Relaxed structures: Al0.125Ga0.875As0.8125Sb0.1875/In0.1875Ga0.8125As on GaAs(001)

Each layer is strained to the substrate's lattice, and an alloy is one quasirandom cell.

A superlattice of the two layers (Al4As43Ga40In4Sb5), relaxed in r2SCAN:
96
Lattice="7.9917 0 0 0 7.9917 0 0 0 34.8891" pbc="T T T"
Al 7.89 0.02 0.598
Ga 0.01 3.964 0.691
Ga 4.084 7.988 0.654
Ga 3.991 3.995 0.761
Sb 1.976 0.018 2.149
As 6.018 0.027 2.147
As 6.023 3.971 2.122
As 1.974 3.965 2.172
Ga 6.073 5.971 3.506
Al 6.003 2.024 3.602
Ga 1.893 5.904 3.626
Ga 2 2.071 3.722
As 7.958 2.031 5.084
As 4.039 2.052 5.085
Sb 4.021 5.971 5.071
As 7.942 5.959 5.076
Ga 7.913 0 6.454
Ga 4.096 0.101 6.529
Ga 4.006 3.927 6.643
Ga 7.973 3.993 6.561
Sb 1.989 0.007 8.005
As 6.021 0.014 8.004
As 1.98 3.975 8.024
As 6.007 3.981 8.014
Ga 6.008 2.012 9.436
Ga 5.996 5.977 9.418
Ga 1.983 2.073 9.542
Ga 2 5.904 9.519
As 4.03 2.018 10.893
As 7.955 2.029 10.899
As 4.031 5.968 10.892
As 7.96 5.957 10.898
Al 7.893 0.009 12.248
Ga 4.024 3.995 12.348
Ga 4.075 7.988 12.288
Ga 7.963 3.98 12.361
Sb 1.976 0.014 13.799
As 6.013 0.025 13.786
As 2.002 3.97 13.751
As 5.988 3.977 13.793
Ga 1.917 5.874 15.244
Ga 6.052 5.986 15.167
Al 5.985 2.013 15.256
Ga 2.018 2.104 15.33
As 4.02 2.023 16.747
As 7.976 2.109 16.677
As 7.962 5.887 16.675
Sb 4.005 5.985 16.745
In 0.007 0.004 18.192
Ga 3.99 0.097 18.242
Ga 7.966 3.992 18.223
Ga 4.019 3.915 18.271
As 2.003 3.982 19.649
As 2.091 0.025 19.735
As 5.901 0.023 19.728
As 5.987 3.978 19.693
Ga 2.03 2.022 21.128
Ga 5.958 2.006 21.141
Ga 2.055 5.98 21.087
Ga 5.936 5.99 21.099
As 0.003 5.997 22.399
As 0.001 1.998 22.452
As 3.991 2.01 22.618
As 3.993 5.986 22.609
Ga 3.996 3.999 24.046
Ga 3.994 0 24.053
In 0 4.013 24.053
In 0.002 7.978 24.054
As 2.106 4.001 25.564
As 5.885 4.001 25.564
As 2.093 7.989 25.583
As 5.899 7.989 25.583
Ga 2.054 2.009 26.977
Ga 5.938 2.011 26.981
Ga 2.056 5.984 26.982
Ga 5.936 5.982 26.986
As 0.003 2.08 28.307
As 0.003 5.912 28.308
As 3.993 1.991 28.472
As 3.993 6 28.473
In 7.99 -0.001 29.848
Ga 0.011 3.996 29.814
Ga 3.986 3.997 29.871
Ga 3.998 7.988 29.901
As 6.004 3.999 31.243
As 1.99 3.998 31.288
As 2.079 7.986 31.387
As 5.913 7.986 31.392
Ga 2.023 2.018 32.743
Ga 5.973 2.049 32.711
Ga 5.985 5.94 32.73
Ga 2.012 5.97 32.76
As 7.977 2.018 34.102
As 4.013 2.037 34.176
As 4.013 5.951 34.18
As 7.981 5.965 34.151
